Relaxed structures: C2/m Ga4GeO8(20-1) on P63mc MgTe(11-20)

5 cells of Ga4GeO8(20-1) on 2 of MgTe(11-20), with [1-52] along [1-101]; the film is strained by +4.9% and −3.6% in the plane and −1.1% along its normal. The learned potential PET-MAD placed the film on the substrate, for up to three pairs of terminations. DFT then relaxed up to 6 Å on each side of the interface, with the rest of the substrate held and the rest of the film rigid, and the same atoms of each slab alone.

The interface (60 Ga, 15 Ge, 32 Mg, 120 O and 32 Te atoms), relaxed in r2SCAN+rVV10:
259
Lattice="7.4361 7.8884 0 -7.4361 7.8884 0 0 0 50.4" pbc="T T F"
Te 0.86 6.428 7.402
Te -2.862 9.36 7.399
Te 4.574 9.36 7.399
Te 0.86 14.316 7.402
Mg -0.322 0.872 8.12
Mg -4.037 7.025 8.122
Mg 3.399 7.025 8.122
Mg -0.322 8.76 8.12
Mg 0.056 5.284 9.782
Mg -3.665 10.497 9.784
Mg 3.771 10.497 9.784
Mg 0.056 13.173 9.782
Te 0.951 2.617 9.856
Te -2.765 5.275 9.852
Te 4.671 5.275 9.852
Te 0.951 10.505 9.856
Mg 0.02 1.315 12.132
Mg -3.698 6.574 12.132
Te 0.947 6.574 12.132
Mg 3.738 6.574 12.132
Te -2.771 9.203 12.132
Mg 0.02 9.203 12.132
Te 4.665 9.203 12.132
Te 0.947 14.462 12.132
Te 0.947 2.63 14.409
Te -2.772 5.259 14.409
Mg 0.02 5.259 14.409
Te 4.665 5.259 14.409
Mg -3.698 10.518 14.409
Te 0.947 10.518 14.409
Mg 3.738 10.518 14.409
Mg 0.02 13.147 14.409
Mg 0.02 1.315 16.686
Mg -3.698 6.574 16.686
Te 0.947 6.574 16.686
Mg 3.738 6.574 16.686
Te -2.771 9.203 16.686
Mg 0.02 9.203 16.686
Te 4.665 9.203 16.686
Te 0.947 14.462 16.686
Mg 0.064 5.135 18.919
Te -2.74 5.173 18.887
Te 4.678 5.293 18.945
Mg -3.756 10.584 18.909
Te 0.947 10.533 18.978
Mg 3.736 10.453 18.979
Mg 0.029 13.178 18.995
Te 0.908 2.486 19.104
Mg -3.827 6.679 20.9
Te -2.724 9.176 21.045
Te 1.031 6.539 21.112
Mg 3.812 6.606 21.253
Mg 0.093 9.147 21.255
Te 4.732 9.239 21.276
Te 0.883 14.371 21.4
Mg 0.055 1.3 21.626
Te -2.828 12.69 23.235
Mg -0.004 12.451 23.297
Mg 0.061 5.374 23.375
Te -2.918 5.822 23.404
Mg 3.863 10.838 23.4
Mg -3.609 9.963 23.562
Te 1.23 9.997 23.644
Te 1.081 2.722 23.843
O 5.928 7.689 24.606
O -2.061 9.307 24.649
O -2.118 2.869 24.691
O -0.424 6.113 25.16
O -0.519 12.436 25.243
Ga 5.643 6.115 25.447
Ga -1.84 4.498 25.534
Ga -1.755 7.646 25.464
Ga 5.615 9.169 25.552
Ga -1.664 10.87 25.579
O -3.296 10.915 26.534
O -3.349 4.553 26.621
O 4.127 6.104 26.584
O -3.297 7.616 26.563
O 4.077 9.199 26.628
Ga 0.694 6.109 26.827
O -0.469 1.361 26.866
Ga 0.824 2.922 26.939
O -0.564 4.301 26.879
O 1.909 4.554 26.893
O -5.532 6.094 26.897
O 1.919 7.65 26.922
O -0.534 7.879 26.89
O -5.457 9.22 26.917
O 1.925 10.868 26.945
Ga 0.682 12.44 26.899
O -0.546 14.199 26.95
O -0.495 10.663 26.981
Ga -6.628 7.681 27.117
Ga 0.861 9.254 27.118
Ge 3.594 4.548 27.629
Ge -3.848 6.086 27.663
Ge 3.599 7.66 27.672
Ge -3.814 9.234 27.681
Ge 3.574 10.835 27.714
O -2.256 2.923 28.528
O -2.209 6.093 28.466
O -2.226 12.415 28.474
O 5.172 7.708 28.574
O -2.267 9.257 28.566
Ga -1.137 4.495 28.738
Ga -1.144 7.683 28.739
Ga -1.132 1.377 28.755
O 0.26 6.084 28.785
O 3.092 6.091 28.809
O -4.356 7.648 28.803
O 3.029 9.265 28.799
O -4.371 10.832 28.755
Ga -1.159 10.832 28.772
O 0.247 12.424 28.839
O 3.1 12.425 28.842
Ga -1.191 14.014 28.752
O 0.28 2.925 28.883
O -7.159 7.734 28.955
O 0.26 9.227 28.976
Ga 1.745 2.934 30.036
Ga 1.706 6.088 30.006
Ga 1.707 12.403 30.023
Ga -5.673 7.668 30.079
Ga 1.745 9.244 30.09
O -1.311 4.528 30.649
O -1.311 7.684 30.649
O 6.125 9.261 30.649
O -1.311 10.839 30.649
O -1.311 13.994 30.649
O 1.66 4.511 31.006
O 1.66 7.667 31.006
O -5.777 9.244 31.006
O 1.66 10.822 31.006
O 1.66 13.977 31.006
Ga -1.403 2.957 31.603
Ga -1.403 6.113 31.603
Ga 6.033 7.69 31.603
Ga -1.403 9.268 31.603
Ga -1.403 12.424 31.603
O -2.883 6.109 32.671
O 4.553 7.687 32.671
O -2.883 9.265 32.671
O 4.553 10.842 32.671
O -2.883 12.42 32.671
O 0.045 2.936 32.796
O 0.045 6.091 32.796
O 0.045 9.246 32.796
O 0.045 12.402 32.796
O 0.045 15.557 32.796
Ga 1.386 4.519 32.917
Ga 1.386 7.674 32.917
Ga -6.05 9.252 32.917
Ga 1.386 10.829 32.917
Ga 1.386 13.985 32.917
O 2.475 2.943 33.203
O 2.475 6.098 33.203
O -4.961 7.676 33.203
O 2.475 9.254 33.203
O 2.475 12.409 33.203
Ge -3.285 4.516 33.828
Ge 4.151 6.093 33.828
Ge -3.285 7.671 33.828
Ge 4.151 9.249 33.828
Ge -3.285 10.826 33.828
O -1.612 4.516 34.461
O -1.612 7.671 34.461
O 5.824 9.249 34.461
O -1.612 10.827 34.461
O -1.612 13.982 34.461
Ga -0.52 2.939 34.741
Ga -0.52 6.095 34.741
Ga 6.916 7.672 34.741
Ga -0.52 9.25 34.741
Ga -0.52 12.405 34.741
O 0.824 1.371 34.862
O 0.824 4.526 34.862
O 0.824 7.682 34.862
O 0.824 10.837 34.862
O 0.824 13.992 34.862
O 3.748 4.507 34.986
O -3.689 6.085 34.986
O 3.748 7.663 34.986
O -3.689 9.24 34.986
O 3.748 10.818 34.986
Ga 2.27 4.505 36.056
Ga -5.166 6.083 36.056
Ga 2.27 7.661 36.056
Ga -5.166 9.238 36.056
Ga 2.27 10.816 36.056
O -0.795 2.95 36.652
O -0.795 6.106 36.652
O 6.641 7.684 36.652
O -0.795 9.261 36.652
O -0.795 12.417 36.652
O 2.176 2.934 37.009
O 2.176 6.089 37.009
O -5.26 7.667 37.009
O 2.176 9.244 37.009
O 2.176 12.4 37.009
Ga -0.902 1.372 37.603
Ga -0.902 4.528 37.603
Ga -0.902 7.683 37.603
Ga -0.902 10.838 37.603
Ga -0.902 13.994 37.603
O 0.592 1.363 38.743
O 0.592 4.519 38.743
O 0.592 7.674 38.743
O 0.592 10.829 38.743
O 0.592 13.985 38.743
O -2.229 4.523 38.848
O 5.207 6.1 38.848
O -2.229 7.678 38.848
O 5.207 9.256 38.848
O -2.229 10.833 38.848
Ga 2.007 2.938 38.926
Ga 2.007 6.094 38.926
Ga -5.429 7.672 38.926
Ga 2.007 9.249 38.926
Ga 2.007 12.405 38.926
O 3.074 4.516 39.172
O -4.362 6.094 39.172
O 3.074 7.672 39.172
O -4.362 9.249 39.172
O 3.074 10.827 39.172
Ge -2.758 2.935 40.015
Ge -2.758 6.09 40.015
Ge 4.678 7.668 40.015
Ge -2.758 9.246 40.015
Ge -2.758 12.401 40.015
Ga 0.066 1.364 40.594
Ga 0.066 4.519 40.594
Ga 0.066 7.675 40.594
Ga 0.066 10.83 40.594
Ga 0.066 13.985 40.594
O -1.078 2.942 40.742
O -1.078 6.097 40.742
O 6.358 7.675 40.742
O -1.078 9.252 40.742
O -1.078 12.408 40.742
O 1.329 2.94 40.807
O 1.329 6.095 40.807
O -6.107 7.673 40.807
O 1.329 9.251 40.807
O 1.329 12.406 40.807
O -3.233 4.515 41.061
O 4.203 6.093 41.061
O -3.233 7.671 41.061
O 4.203 9.249 41.061
O -3.233 10.826 41.061
Ga 2.708 2.939 42.223
Ga 2.708 6.094 42.223
Ga -4.729 7.672 42.223
Ga 2.708 9.25 42.223
Ga 2.708 12.405 42.223
O 2.468 4.517 42.998
O -4.969 6.095 42.998
O 2.468 7.672 42.998
O -4.968 9.25 42.998
O 2.468 10.828 42.998

The strained slab of C2/m Ga4GeO8(20-1) alone (60 Ga, 15 Ge and 120 O atoms), relaxed in r2SCAN+rVV10:
195
Lattice="7.4361 7.8884 0 -7.4361 7.8884 0 0 0 32" pbc="T T F"
O -1.6 2.938 6.83
O -1.599 6.094 6.83
O 5.837 7.671 6.83
O -1.599 9.249 6.83
O -1.599 12.405 6.83
Ga -1.836 4.516 7.605
Ga 5.6 6.094 7.606
Ga -1.836 7.672 7.606
Ga 5.599 9.249 7.606
Ga -1.836 10.827 7.606
O -3.333 4.514 8.769
O 4.103 6.093 8.769
O -3.333 7.67 8.769
O 4.102 9.248 8.769
O -3.333 10.826 8.769
O -0.458 1.36 9.021
O -0.458 4.515 9.02
O -0.458 7.671 9.021
O -0.458 10.826 9.021
O -0.458 13.981 9.02
O 1.948 4.514 9.095
O -5.489 6.092 9.095
O 1.948 7.669 9.095
O -5.489 9.247 9.095
O 1.948 10.825 9.095
Ga 0.803 2.937 9.236
Ga 0.803 6.093 9.236
Ga -6.633 7.67 9.236
Ga 0.803 9.248 9.236
Ga 0.803 12.403 9.236
Ge 3.629 4.513 9.815
Ge -3.807 6.09 9.815
Ge 3.629 7.668 9.815
Ge -3.808 9.246 9.816
Ge 3.629 10.823 9.816
O -2.201 2.938 10.656
O -2.201 6.093 10.655
O 5.235 7.671 10.655
O -2.201 9.249 10.656
O -2.202 12.404 10.656
Ga -1.136 1.361 10.903
Ga -1.136 4.516 10.903
Ga -1.136 7.671 10.903
Ga -1.136 10.827 10.904
Ga -1.136 13.982 10.903
O 3.103 6.09 10.985
O -4.333 7.667 10.985
O 3.105 9.245 10.985
O -4.331 10.823 10.986
O 3.104 12.401 10.985
O 0.279 2.934 11.088
O 0.279 6.089 11.088
O -7.158 7.668 11.087
O 0.278 9.245 11.088
O 0.278 12.4 11.088
Ga 1.774 2.926 12.226
Ga 1.773 6.082 12.227
Ga -5.663 7.659 12.226
Ga 1.773 9.237 12.226
Ga 1.773 12.392 12.226
O -1.303 4.521 12.821
O -1.303 7.676 12.821
O 6.133 9.254 12.821
O -1.303 10.832 12.821
O -1.303 13.987 12.821
O 1.667 4.504 13.178
O 1.667 7.659 13.178
O -5.769 9.237 13.178
O 1.667 10.815 13.178
O 1.667 13.97 13.178
Ga -1.395 2.95 13.775
Ga -1.395 6.105 13.775
Ga 6.041 7.683 13.775
Ga -1.395 9.261 13.775
Ga -1.395 12.416 13.775
O -2.875 6.102 14.843
O 4.561 7.68 14.843
O -2.875 9.258 14.843
O 4.561 10.835 14.843
O -2.875 12.413 14.843
O 0.053 2.928 14.968
O 0.053 6.084 14.968
O 0.053 9.239 14.968
O 0.053 12.394 14.968
O 0.053 15.55 14.968
Ga 1.394 4.511 15.089
Ga 1.394 7.667 15.089
Ga -6.042 9.244 15.089
Ga 1.394 10.822 15.089
Ga 1.394 13.977 15.089
O 2.483 2.936 15.375
O 2.483 6.091 15.375
O -4.953 7.669 15.375
O 2.483 9.246 15.375
O 2.483 12.402 15.375
Ge -3.277 4.508 16
Ge 4.159 6.086 16
Ge -3.277 7.664 16
Ge 4.159 9.241 16
Ge -3.277 10.819 16
O -1.605 4.509 16.634
O -1.605 7.664 16.634
O 5.831 9.242 16.634
O -1.605 10.819 16.634
O -1.605 13.975 16.634
Ga -0.513 2.932 16.914
Ga -0.513 6.087 16.914
Ga 6.924 7.665 16.914
Ga -0.513 9.243 16.914
Ga -0.513 12.398 16.914
O 0.832 1.364 17.034
O 0.832 4.519 17.034
O 0.832 7.674 17.034
O 0.832 10.83 17.034
O 0.832 13.985 17.034
O 3.755 4.5 17.158
O -3.681 6.078 17.158
O 3.755 7.655 17.158
O -3.681 9.233 17.158
O 3.755 10.811 17.158
Ga 2.277 4.498 18.229
Ga -5.159 6.076 18.229
Ga 2.277 7.653 18.229
Ga -5.159 9.231 18.229
Ga 2.277 10.809 18.229
O -0.787 2.943 18.824
O -0.787 6.099 18.824
O 6.649 7.676 18.824
O -0.787 9.254 18.824
O -0.787 12.409 18.824
O 2.184 2.926 19.182
O 2.184 6.082 19.182
O -5.252 7.659 19.182
O 2.184 9.237 19.182
O 2.184 12.392 19.182
Ga -0.894 1.365 19.775
Ga -0.895 4.52 19.775
Ga -0.894 7.676 19.775
Ga -0.894 10.831 19.775
Ga -0.895 13.986 19.775
O 0.6 1.356 20.915
O 0.6 4.511 20.915
O 0.6 7.667 20.915
O 0.6 10.822 20.915
O 0.6 13.977 20.915
O -2.221 4.515 21.021
O 5.215 6.093 21.021
O -2.221 7.671 21.021
O 5.215 9.248 21.021
O -2.221 10.826 21.021
Ga 2.015 2.931 21.098
Ga 2.015 6.087 21.098
Ga -5.421 7.664 21.098
Ga 2.015 9.242 21.098
Ga 2.015 12.397 21.098
O 3.082 4.509 21.344
O -4.354 6.087 21.344
O 3.082 7.664 21.344
O -4.354 9.242 21.344
O 3.082 10.82 21.344
Ge -2.75 2.928 22.188
Ge -2.75 6.083 22.188
Ge 4.686 7.661 22.188
Ge -2.75 9.238 22.188
Ge -2.75 12.394 22.188
Ga 0.074 1.357 22.766
Ga 0.074 4.512 22.766
Ga 0.074 7.667 22.766
Ga 0.074 10.823 22.766
Ga 0.074 13.978 22.766
O -1.07 2.934 22.914
O -1.07 6.09 22.914
O 6.366 7.667 22.914
O -1.07 9.245 22.914
O -1.07 12.4 22.914
O 1.337 2.933 22.98
O 1.337 6.088 22.98
O -6.099 7.666 22.98
O 1.337 9.243 22.98
O 1.337 12.399 22.98
O -3.225 4.508 23.233
O 4.211 6.086 23.233
O -3.225 7.664 23.233
O 4.211 9.241 23.233
O -3.225 10.819 23.233
Ga 2.715 2.932 24.395
Ga 2.715 6.087 24.395
Ga -4.721 7.665 24.395
Ga 2.715 9.242 24.395
Ga 2.715 12.398 24.395
O 2.475 4.51 25.17
O -4.961 6.087 25.17
O 2.475 7.665 25.17
O -4.961 9.243 25.17
O 2.475 10.82 25.17
